Relaxed point defects in Na3TaTe4 (P-43m)

Each is one defect in a periodic cell, named by the atoms that it adds and removes. Nearby atoms may have rearranged, and its site needn't be the most stable one. Unless it was free, the lattice is the bulk crystal's, which may come from another functional.

One Ta vacancy (Na18Ta5Te24, charge -5), relaxed in r2SCAN+rVV10:
47
Lattice="-7.4672 -7.4672 7.4672 -7.4672 7.4672 7.4672 -7.4672 0 -14.9344" pbc="T T T"
Na -10.86 -0.058 -11.05
Te -9.424 2.337 -9.741
Te -12.711 5.103 -9.618
Na -10.983 3.644 -7.397
Na -11.252 -3.623 -6.703
Te -9.236 -1.608 -5.765
Te -13.26 -5.626 -5.726
Te -17.139 -2.176 -5.21
Te -12.687 2.275 -5.221
Na -4.004 -0.048 -4.181
Na -8.279 -3.621 -3.767
Ta -18.572 -3.766 -3.717
Na -14.151 -3.598 -3.711
Na -11.192 -0.514 -3.735
Ta -18.662 3.698 -3.668
Na -14.878 3.795 -3.664
Ta -11.193 3.857 -3.738
Na -18.404 -0.038 -3.289
Te -5.272 -2.193 -2.268
Te -12.679 5.421 -2.25
Te -9.685 2.296 -2.248
Te -17.127 2.452 -1.974
Te -13.167 -1.593 -1.711
Na -11.173 -3.632 -0.785
Na -11.428 3.634 -0.076
Te -12.749 -5.017 1.983
Te -9.705 5.096 2.144
Te -17.189 -2.036 2.237
Te -9.651 -2.219 2.258
Te -5.105 2.067 2.257
Te -12.976 2.31 2.273
Na -11.511 -0.076 3.571
Ta -11.193 -3.789 3.668
Na -14.974 -3.628 3.669
Na -18.68 0.765 3.731
Na -7.472 3.571 3.73
Ta -11.3 3.685 3.711
Na -7.46 -3.849 3.753
Te -9.748 -5.53 5.044
Te -5.264 -2.188 5.204
Te -9.827 2.067 5.214
Te -12.638 -2.367 5.37
Te -16.639 1.826 5.719
Na -10.902 -3.946 7.478
Na -11.474 3.556 7.464
Te -9.724 5.108 9.575
Te -12.646 1.963 9.888

One interstitial Te atom (Na18Ta6Te25, charge -2), relaxed in r2SCAN+rVV10:
49
Lattice="-7.4672 -7.4672 7.4672 -7.4672 7.4672 7.4672 -7.4672 0 -14.9344" pbc="T T T"
Na -11.29 0.463 -10.91
Te -12.735 -1.972 -9.586
Te -10.067 2.849 -9.357
Na -11.14 -3.782 -7.61
Na -11.848 4.445 -7.286
Te -13.943 6.445 -6.505
Te -13.069 -4.937 -5.474
Te -9.657 -2.401 -5.237
Te -12.616 2.114 -5.192
Na -14.692 4.441 -4.375
Ta -11.366 -3.855 -3.842
Na -18.321 0.447 -3.81
Na -11.206 -0.175 -3.744
Ta -11.037 3.518 -3.652
Na -7.378 3.48 -3.662
Na -3.688 -0.2 -3.581
Na -15.106 -3.631 -3.547
Te -10.084 -5.81 -2.589
Te -16.782 2.838 -2.53
Te -5.44 -2.408 -2.28
Te -9.537 1.895 -2.165
Te -12.662 -2.357 -2.087
Te -12.499 5.051 -2.114
Na -11.07 -4.162 -0.149
Na -11.176 3.323 -0.003
Te -9.653 -2.413 2.108
Te -2.536 -1.575 2.091
Te -12.612 -5.49 2.242
Te -5.354 2.515 2.242
Te -9.835 5.062 2.193
Te -16.985 -2.423 2.323
Te -12.774 1.933 2.276
Na -19.308 -0.305 3.022
Ta -3.725 -3.285 3.644
Ta -11.087 -3.933 3.704
Ta -11.315 3.549 3.742
Na -7.36 -3.64 3.842
Na -11.081 -0.192 3.755
Na -15.149 3.299 3.813
Na -7.536 3.883 3.931
Te -9.508 -5.408 5.21
Te -12.571 -2.434 5.27
Te -9.738 2.138 5.314
Na -11.075 3.972 7.448
Na -10.929 -3.869 7.524
Te -9.619 -1.996 9.61
Te -12.636 2.515 9.645
Ta -11.346 -3.284 11.147
Te -12.888 -1.564 12.327

Na in place of one Ta atom (Na19Ta5Te24, charge -4), relaxed in r2SCAN+rVV10:
48
Lattice="-7.4672 -7.4672 7.4672 -7.4672 7.4672 7.4672 -7.4672 0 -14.9344" pbc="T T T"
Ta -11.187 3.724 -11.177
Na -11.023 -0.028 -11.12
Te -9.594 2.291 -9.695
Te -12.747 5.202 -9.635
Na -11.11 3.727 -7.408
Na -11.241 -3.698 -7.078
Te -13.065 -5.544 -5.584
Te -9.368 -1.876 -5.592
Te -17.151 -2.204 -5.2
Te -12.7 2.233 -5.235
Na -3.822 -0.011 -3.926
Na -14.526 -3.684 -3.744
Na -11.195 -3.715 -3.734
Na -7.872 -3.701 -3.744
Na -11.191 -0.331 -3.746
Ta -18.664 3.715 -3.734
Na -14.889 3.764 -3.685
Ta -11.194 3.783 -3.736
Na -18.581 -0.006 -3.543
Te -5.257 -2.215 -2.273
Te -9.694 2.226 -2.238
Te -12.688 5.339 -2.248
Te -17.149 2.321 -2.136
Te -9.352 -5.539 -1.891
Te -13.025 -1.861 -1.898
Na -11.167 -3.676 -0.394
Na -11.283 3.723 -0.064
Te -12.716 -5.148 2.133
Te -17.166 -2.128 2.244
Te -5.215 2.137 2.244
Te -12.802 2.277 2.223
Te -9.655 5.197 2.173
Te -9.68 -2.231 2.256
Ta -11.203 -3.761 3.739
Na -14.972 -3.704 3.689
Na -11.367 -0.034 3.659
Na -18.667 0.39 3.726
Ta -11.217 3.714 3.708
Na -7.468 3.677 3.741
Na -7.467 -3.799 3.756
Te -9.707 -5.373 5.216
Te -5.242 -2.218 5.221
Te -9.725 2.136 5.232
Te -12.708 -2.28 5.334
Na -11.318 3.667 7.439
Na -11.085 -3.81 7.505
Te -9.689 5.192 9.606
Te -12.703 2.105 9.733
